Relaxed surfaces of HfGe11S24 (P2)

Miller indices refer to the conventional cell with roughly a = 5.5 Å, b = 9.1 Å, c = 16.6 Å, beta = 90.1°. A slab's termination, or an adsorbate's site, needn't be the most stable one. Unless it was free, the lattice is the bulk crystal's, which may come from another functional.

A (001) slab (11 Ge, 1 Hf and 24 S atoms), relaxed in r2SCAN+rVV10 with the first 16 atoms held:
36
Lattice="5.5669 0 0 0 9.1839 0 0 0 31.6588" pbc="T T F"
S 1.366 1.138 12.952
S 4.057 3.418 13.042
S 1.349 5.654 13.014
S 4.234 8.037 13.023
Ge 0.005 6.834 14.332
Ge 2.735 4.594 14.394
S 4.162 5.743 15.669
S 1.339 7.948 15.7
S 4.037 1.255 15.889
S 1.406 3.577 15.87
Ge 2.743 2.438 17.242
Hf 5.526 9.154 17.242
S 1.449 1.255 18.596
S 4.08 3.577 18.615
S 1.324 5.743 18.816
S 4.147 7.948 18.785
S 3.85 5.04 6.976
S 3.901 7.089 7.245
S 1.055 5.591 7.849
Ge 2.731 4.828 8.998
Ge 5.275 6.813 9.049
S 1.545 3.241 10.032
S 1.147 8.167 10.065
S 4.142 1.141 10.342
S 3.976 5.8 10.541
Ge 5.539 0.018 11.636
Ge 2.749 2.284 11.631
Ge 2.768 4.621 20.074
Ge 5.518 6.875 20.17
S 1.41 3.497 21.487
S 4.154 5.657 21.469
S 1.19 8.07 21.521
S 4.381 1.341 21.566
Ge 2.491 1.829 22.366
Ge 5.246 8.882 23.138
S 1.498 1.021 24.07

A (12-3) slab (44 Ge, 4 Hf and 96 S atoms), relaxed in r2SCAN+rVV10 with the first 47 atoms held:
144
Lattice="14.4328 0 0 1.5806 19.8003 0 0 0 27.2416" pbc="T T F"
Ge 5.933 10.956 12.742
Hf 11.669 7.574 12.845
Ge 2.32 10.944 12.841
Ge 7.404 14.215 12.848
Ge 11.003 14.203 12.841
Ge 1.54 0.959 12.882
Ge 5.138 0.958 12.869
Ge 6.626 4.231 12.891
Ge 10.158 4.173 12.916
Ge 1.645 17.481 12.855
Ge 12.472 17.482 12.858
Ge 0.954 7.645 12.957
S 7.671 9.805 13.484
S 4.151 9.856 13.505
S 1.925 13.02 13.537
S 5.667 13.014 13.544
S 9.203 13.097 13.544
S 10.719 16.296 13.546
S 8.37 3.031 13.575
S 4.858 3.053 13.559
S 9.837 6.243 13.626
S 13.635 6.454 13.606
S 12.729 13.046 13.632
S 3.391 16.345 13.643
S 7.063 16.267 13.64
S 14.275 16.376 13.561
S 15.802 19.571 13.573
S 4.921 19.654 13.584
S 1.188 3.016 13.667
S 11.955 3.108 13.682
S 6.257 6.267 13.723
S 2.71 6.501 13.715
S 15.08 9.731 13.683
S 12.13 19.537 13.651
S 8.458 19.609 13.654
S 11.337 9.755 13.758
Ge 1.639 12.852 15.734
Hf 7.374 9.471 15.837
Ge 12.458 12.841 15.833
Ge 3.11 16.111 15.84
Ge 6.708 16.099 15.833
Ge 8.177 19.379 15.85
Ge 11.783 19.378 15.847
Ge 0.844 2.855 15.861
Ge 11.679 2.856 15.874
Ge 2.332 6.127 15.882
Ge 5.863 6.069 15.908
S 14.825 5.26 7.699
S 9.977 17.743 7.975
S 8.215 18.812 7.984
S 1.369 3.493 8.206
S 8.429 9.073 8.285
S 4.415 15.775 8.311
S 1.155 14.191 8.843
S 12.643 1.7 8.945
S 4.97 7.759 9.53
S 13.462 11.293 9.545
S 9.282 1.045 9.613
Ge 14.432 2.492 9.826
Ge 2.696 15.433 9.77
Ge 6.899 8.909 9.945
Ge 10.806 18.686 9.879
Hf 1.268 5.457 9.952
Ge 9.769 8.91 10.107
Ge 5.564 15.598 10.237
Ge 7.534 18.686 10.152
Ge 11.683 12.047 10.323
Ge 5.164 5.782 10.402
S 11.73 7.98 10.402
S 6.182 10.954 10.488
S 3.512 4.489 10.56
S 11.496 14.21 10.649
S 7.502 14.479 10.606
S 1.958 17.452 10.621
S 12.7 17.709 10.632
S 5.497 1.036 10.676
S 1.67 1.194 10.654
S 7.028 4.723 10.706
S 1.231 7.751 10.743
S 9.791 11.121 10.745
S 2.268 11.313 10.683
S 10.481 4.012 10.767
Ge 14.956 12.952 10.759
Ge 11.173 1.651 10.885
S 5.67 17.731 10.902
S 14.081 4.255 11.167
S 9.236 17.834 11.224
S 8.254 7.801 11.291
S 3.991 14.409 11.259
Ge 11.174 9.515 15.92
S 7.461 11.959 16.072
S 5.385 8.176 16.335
S 9.376 8.261 16.279
S 9.894 1.665 16.504
S 4.073 4.917 16.537
S 14.293 11.768 16.507
S 1.342 14.896 16.476
S 4.932 14.914 16.454
S 6.394 18.152 16.456
S 0.605 4.941 16.609
S 11.357 4.955 16.65
S 9.945 18.303 16.581
S 2.335 1.398 16.693
S 5.895 1.51 16.723
S 13.46 1.82 16.652
S 3.278 11.689 16.703
S 12.154 14.873 16.667
S 13.35 18.11 16.709
S 10.914 11.534 16.766
S 2.093 8.143 16.936
S 2.618 17.957 16.907
S 7.459 4.852 17.016
S 12.636 8.172 17.001
S 8.262 15.209 17.288
Ge 7.889 13.066 17.915
Ge 9.628 5.118 18.045
Ge 14.729 8.306 18.209
Ge 10.6 14.959 18.24
S 7.49 9.697 18.677
Ge 2.016 0.735 18.862
Ge 5.272 1.21 18.911
Hf 2.329 11.707 18.9
Ge 1.905 17.254 18.932
Ge 12.842 18.037 18.916
Ge 5.888 10.913 19.24
S 9.715 13.154 19.241
S 4.075 3.131 19.326
S 9.553 3.309 19.291
S 9.886 6.902 19.317
S 6.105 13.071 19.305
S 5.445 19.357 19.309
Ge 11.824 8.162 19.36
S 14.952 10.185 19.42
S 14.367 16.436 19.448
S 13.846 6.779 19.461
S 3.271 15.476 19.534
S 10.954 16.668 19.479
Ge 7.331 3.415 19.755
S 1.945 19.338 19.808
S 7.148 1.11 20.031
S 3.988 10.254 19.998
S 2.04 13.868 20.011
S 12.441 19.719 20.024
S 2.318 2.495 20.197

A (102) slab (33 Ge, 3 Hf and 72 S atoms), relaxed in r2SCAN+rVV10 with the first 58 atoms held:
108
Lattice="9.1839 0 0 0 20.1129 0 0 0 31.0956" pbc="T T F"
S 3.418 5.065 11.993
S 8.037 4.951 12.129
S 5.654 15.122 12.113
S 1.138 15.183 12.133
Ge 0.001 3.072 12.444
Ge 6.834 13.28 12.499
S 8.03 1.198 12.776
S 3.425 1.103 12.899
S 1.255 11.132 12.909
S 5.743 11.385 12.928
Ge 2.438 9.288 13.233
Ge 4.582 19.344 13.233
S 5.743 7.191 13.539
S 1.255 7.444 13.558
S 3.425 17.473 13.568
S 8.03 17.378 13.691
Ge 6.834 5.296 13.968
Ge 0.001 15.504 14.023
S 1.138 3.393 14.334
S 8.037 13.625 14.338
S 5.654 3.454 14.354
S 3.418 13.511 14.474
Ge 2.282 1.531 14.762
Ge 4.594 11.652 14.822
S 3.577 9.686 15.108
S 5.73 19.662 15.117
S 1.147 19.775 15.191
S 7.948 9.791 15.258
Hf 9.154 7.742 15.548
Ge 6.874 17.798 15.548
S 7.948 5.693 15.838
S 1.147 15.821 15.905
S 3.577 5.797 15.988
S 5.73 15.934 15.979
Ge 4.594 3.831 16.273
Ge 2.282 13.952 16.334
S 3.418 1.972 16.621
S 5.654 12.03 16.742
S 8.037 1.858 16.757
S 1.138 12.091 16.762
Ge 6.834 10.187 17.127
Ge 0.001 20.093 17.072
S 8.03 18.218 17.405
S 1.255 8.039 17.538
S 3.425 18.123 17.528
S 5.743 8.292 17.557
Ge 2.438 6.195 17.862
Ge 4.582 16.252 17.862
S 5.743 4.098 18.167
S 1.255 4.351 18.186
S 3.425 14.38 18.197
S 8.03 14.285 18.32
Ge 6.834 2.203 18.597
Ge 0.001 12.411 18.652
S 1.138 0.3 18.963
S 5.654 0.361 18.983
S 8.037 10.532 18.967
S 3.418 10.418 19.103
S 8.206 7.432 7.54
Ge 8.656 5.417 8.575
S 4.089 3.381 8.829
S 1.63 6.057 8.914
S 6.794 1.54 9.224
S 7.14 10.553 9.293
S 1.898 12.048 9.288
Ge 7.51 8.409 9.409
S 5.861 6.8 9.742
S 3.219 16.288 9.896
S 8.999 19.013 9.904
Ge 2.542 4.417 10.051
S 3.526 12.351 10.499
S 1.145 2.707 10.573
Ge 5.363 2.75 10.58
Hf 0.068 10.915 10.704
S 8.143 13.141 10.786
Ge 7.418 0.239 10.87
S 9.087 8.464 10.941
Ge 3.909 14.482 10.945
S 1.344 19.137 11.272
S 3.611 8.893 11.369
S 5.729 18.912 11.382
Ge 4.658 6.933 11.606
Ge 2.183 17.121 11.746
Ge 2.076 18.389 19.324
Ge 4.668 8.579 19.504
S 8.609 7.247 19.693
S 3.58 6.645 19.753
S 5.687 16.631 19.752
S 1.221 16.324 19.931
Ge 7.176 15.018 20.205
Hf 8.905 4.905 20.28
Ge 4.108 0.784 20.411
S 8.044 2.545 20.405
S 1.109 12.779 20.563
Ge 3.064 11.6 20.945
S 3.663 2.739 21.032
S 3.223 19.066 21.194
S 8.851 16.276 21.276
S 5.773 8.942 21.382
Ge 0.809 9.433 21.418
S 4.26 13.546 21.492
Ge 7.433 7.407 21.56
S 6.316 13.424 21.634
S 6.899 5.321 21.824
Ge 1.416 2.463 21.897
S 1.334 4.687 22.05
S 2.558 10.357 22.696
S 8.8 8.399 23.055

A (101) slab (44 Ge, 4 Hf and 96 S atoms), relaxed in r2SCAN+rVV10 with the first 60 atoms held:
144
Lattice="18.3677 0 0 0 17.6383 0 0 0 25.5562" pbc="T T F"
Ge 6.834 1.004 11.022
Ge 16.018 1.004 11.022
S 3.425 5.331 10.953
S 12.609 5.331 10.953
Ge 2.282 9.669 11.01
Ge 11.466 9.669 11.01
S 7.948 13.967 10.957
S 17.132 13.967 10.957
S 8.03 5.272 11.097
S 17.214 5.272 11.097
S 3.577 14.107 11.074
S 12.761 14.107 11.074
Ge 0.001 3.55 11.909
Ge 9.185 3.55 11.909
S 5.73 7.85 11.873
S 14.914 7.85 11.873
S 1.147 7.978 11.915
S 10.331 7.978 11.915
Ge 4.594 12.286 11.865
Ge 13.778 12.286 11.865
S 5.743 16.927 11.933
S 14.927 16.927 11.933
S 1.255 16.678 11.981
S 10.439 16.678 11.981
S 8.037 1.82 12.706
S 17.221 1.82 12.706
S 3.418 10.583 12.689
S 12.602 10.583 12.689
Ge 6.874 6.164 12.778
Ge 16.058 6.164 12.778
Ge 2.438 14.984 12.778
Ge 11.622 14.984 12.778
S 3.418 1.746 12.867
S 12.602 1.746 12.867
S 8.037 10.509 12.85
S 17.221 10.509 12.85
S 1.147 4.351 13.642
S 10.331 4.351 13.642
Ge 0.001 8.779 13.647
Ge 9.185 8.779 13.647
S 5.743 13.04 13.623
S 14.927 13.04 13.623
S 1.255 13.289 13.575
S 10.439 13.289 13.575
Ge 4.594 0.043 13.691
Ge 13.778 0.043 13.691
S 5.73 4.479 13.683
S 14.914 4.479 13.683
Ge 2.282 2.66 14.546
Ge 11.466 2.66 14.546
S 8.03 7.057 14.46
S 17.214 7.057 14.46
Ge 6.834 11.325 14.535
Ge 16.018 11.325 14.535
S 3.577 15.86 14.482
S 12.761 15.86 14.482
S 3.425 6.998 14.603
S 12.609 6.998 14.603
S 7.948 16 14.6
S 17.132 16 14.6
S 8.032 11.966 7.571
S 12.359 3.323 7.73
S 3.257 3.466 7.668
Ge 7.79 7.236 7.74
S 16.991 11.892 7.732
Ge 1.589 0.059 7.797
S 10.046 6.036 8.027
S 14.959 14.903 8.097
S 7.267 15.262 8.055
S 0.953 6.119 8.156
S 1.26 15.48 8.185
S 10.938 16.426 8.269
S 5.844 6.184 8.448
S 15.396 7.363 8.379
S 3.678 17.584 8.91
Ge 4.136 2.028 8.977
Ge 8.768 10.518 8.965
Ge 7.005 13.375 9.13
Ge 15.938 13.4 9.117
Ge 12.791 1.779 9.249
Ge 11.26 4.707 9.203
Ge 2.071 4.76 9.243
S 17.078 8.081 9.22
S 12.61 17.187 9.201
S 17.185 0.199 9.319
S 12.564 8.77 9.323
Ge 17.26 10.407 9.336
S 8.12 0.503 9.363
S 3.504 8.798 9.353
S 7.877 8.717 9.593
S 5.516 11.763 9.843
S 0.948 11.119 9.939
Hf 9.045 15.969 9.904
S 14.703 2.562 10.069
S 10.364 2.844 10.144
Ge 4.631 7.008 10.118
Ge 13.804 7.085 10.144
S 10.397 11.411 10.075
S 14.883 11.522 10.063
Hf 18.314 15.853 10.134
S 1.175 2.86 10.168
S 5.639 2.795 10.317
S 14.823 9.534 15.239
Ge 4.62 5.244 15.412
Ge 13.814 5.321 15.438
S 1.18 9.485 15.412
S 10.359 9.469 15.388
Hf 9.13 14.115 15.423
S 5.7 0.807 15.493
S 1.213 0.917 15.481
S 5.519 9.767 15.487
S 10.132 1.21 15.617
S 14.7 0.566 15.713
Hf 18.229 13.998 15.652
S 17.061 3.612 15.963
Ge 8.076 1.922 16.22
S 12.688 3.531 16.203
S 3.38 3.559 16.234
S 17.303 11.826 16.194
S 8.001 12.13 16.237
S 7.894 4.248 16.337
Ge 11.255 7.569 16.313
Ge 3.607 10.55 16.307
Ge 2.076 7.622 16.353
S 3.427 12.78 16.355
Ge 6.754 16.567 16.439
Ge 16.189 16.593 16.426
Ge 17.952 1.811 16.591
Ge 13.32 10.3 16.579
S 12.862 12.383 16.646
S 15.028 6.145 17.108
S 6.212 4.966 17.177
S 1.754 13.541 17.287
S 10.137 6.21 17.4
S 10.444 14.487 17.372
S 0.862 6.293 17.53
S 16.451 14.706 17.501
S 5.776 15.064 17.46
S 7.807 0.437 17.824
Ge 16.974 5.093 17.817
S 3.176 9.006 17.827
Ge 10.773 12.27 17.759
S 12.441 8.863 17.889
S 17.215 0.363 17.985
